Relaxed structures: P4/nmm AgLaOS(102) on F-43m InP(110)

1 cell of AgLaOS(102) on 2 of InP(110), with [010] along [1-10]; the film is strained by +2.7% and −2.9% in the plane and +0.3% along its normal. The learned potential PET-MAD placed the film on the substrate, for up to three pairs of terminations. DFT then relaxed up to 6 Å on each side of the interface, with the rest of the substrate held and the rest of the film rigid, and the same atoms of each slab alone.

The strained slab of P4/nmm AgLaOS(102) alone (12 Ag, 12 La, 12 O and 12 S atoms), relaxed in r2SCAN+rVV10:
48
Lattice="4.162 0 0 0 11.772 0 0 0 30.24" pbc="T T F"
O 4.16 1.314 6.863
S 4.161 4.614 7.183
Ag 4.159 7.214 7.193
La 2.081 2.227 7.565
La 4.16 10.911 7.63
S 2.079 8.556 7.745
O 2.079 0.044 8.347
Ag 2.079 5.723 8.307
Ag 4.16 4.588 9.837
O 4.161 10.483 9.888
S 4.161 1.983 10.199
La 4.161 8.213 10.546
La 2.08 11.38 10.699
S 2.08 5.842 11.016
Ag 2.08 3.243 11.33
O 2.08 9.126 11.338
Ag 0 1.933 12.854
O 0 7.793 12.864
S 0.002 11.095 13.205
La 0.001 5.564 13.565
La 2.079 8.694 13.659
S 2.081 3.168 14.022
Ag 2.081 0.566 14.352
O 2.081 6.459 14.361
O 0 5.161 15.887
Ag 0 11.072 15.877
S 0.002 8.462 16.228
La 0.001 2.932 16.587
La 2.079 6.061 16.681
S 2.081 0.535 17.045
O 2.081 3.827 17.384
Ag 2.081 9.706 17.374
O 4.162 2.493 18.906
Ag 4.16 8.373 18.89
S 0.003 5.766 19.234
La 4.161 0.237 19.53
La 2.077 3.396 19.689
S 2.085 9.627 20.042
O 2.081 1.132 20.343
Ag 2.08 7.027 20.391
Ag 4.162 5.89 21.912
O 4.161 11.565 21.869
S 0 3.038 22.517
La 2.079 0.695 22.597
La 4.159 9.386 22.649
Ag 2.08 4.391 23.067
S 2.082 6.988 23.071
O 2.083 10.281 23.351
